Relaxed crystal structures

Mo3B2C (Cmmm), relaxed in r2SCAN:
{"group": "Cmmm", "cell": {"a": 3.047, "b": 13.298, "c": 3.092}, "sites": [["Mo", "4i", 0, 0.1565, 0], ["Mo", "2c", 0.5, 0, 0.5], ["B", "4j", 0, 0.2876, 0.5], ["C", "2a", 0, 0, 0]]}

Mo3C2H (P63/mmc), relaxed in r2SCAN:
{"group": "P6_3/mmc", "cell": {"a": 2.913, "c": 16.044}, "sites": [["Mo", "2c", "1/3", "2/3", 0.25], ["Mo", "4f", "1/3", "2/3", 0.0757], ["C", "4f", "2/3", "1/3", 0.161], ["H", "2a", 0, 0, 0]]}

Mo3N2H (P63/mmc), relaxed in r2SCAN:
{"group": "P6_3/mmc", "cell": {"a": 2.908, "c": 15.638}, "sites": [["Mo", "2c", "1/3", "2/3", 0.25], ["Mo", "4f", "1/3", "2/3", 0.0706], ["N", "4f", "2/3", "1/3", 0.1631], ["H", "2a", 0, 0, 0]]}

Mo3SiC2 (P63/mmc), relaxed in r2SCAN:
{"group": "P6_3/mmc", "cell": {"a": 2.876, "c": 19.909}, "sites": [["Mo", "2c", "1/3", "2/3", 0.25], ["Mo", "4f", "1/3", "2/3", 0.1084], ["C", "4f", "2/3", "1/3", 0.1782], ["Si", "2a", 0, 0, 0]]}

Mo3SiC2 (P-6m2), no spin, relaxed in r2SCAN:
{"group": "P-6m2", "cell": {"a": 2.945, "c": 9.403}, "sites": [["Mo", "1a", 0, 0, 0], ["Mo", "2g", 0, 0, 0.2987], ["C", "2h", "1/3", "2/3", 0.1498], ["Si", "1f", "2/3", "1/3", 0.5]]}

Mo3C2P (P-6m2), relaxed in r2SCAN:
{"group": "P-6m2", "cell": {"a": 3.001, "c": 8.942}, "sites": [["Mo", "1a", 0, 0, 0], ["Mo", "2g", 0, 0, 0.3118], ["C", "2h", "1/3", "2/3", 0.1561], ["P", "1d", "1/3", "2/3", 0.5]]}

Mo3C2H (P-62m), relaxed in r2SCAN:
{"group": "P-62m", "cell": {"a": 4.977, "c": 2.877}, "sites": [["Mo", "3g", 0.3413, 0, 0.5], ["C", "2c", "1/3", "2/3", 0], ["H", "1a", 0, 0, 0]]}

Mo3C2H (P-6m2), relaxed in r2SCAN:
{"group": "P-6m2", "cell": {"a": 2.917, "c": 15.967}, "sites": [["Mo", "1a", 0, 0, 0], ["Mo", "2g", 0, 0, 0.1763], ["Mo", "2g", 0, 0, 0.3514], ["Mo", "1d", "1/3", "2/3", 0.5], ["C", "2h", "1/3", "2/3", 0.0885], ["C", "2h", "1/3", "2/3", 0.2656], ["H", "2i", "2/3", "1/3", 0.4271]]}

Mo3C2H (P63/mmc), relaxed in PBEsol:
{"group": "P6_3/mmc", "cell": {"a": 2.896, "c": 15.958}, "sites": [["Mo", "2c", "1/3", "2/3", 0.25], ["Mo", "4f", "1/3", "2/3", 0.0756], ["C", "4f", "2/3", "1/3", 0.161], ["H", "2a", 0, 0, 0]]}

Mo3NH2 (P-6m2), relaxed in r2SCAN:
{"group": "P-6m2", "cell": {"a": 2.917, "c": 7.396}, "sites": [["Mo", "2g", 0, 0, 0.1863], ["Mo", "1d", "1/3", "2/3", 0.5], ["N", "1c", "1/3", "2/3", 0], ["H", "2i", "2/3", "1/3", 0.3413]]}
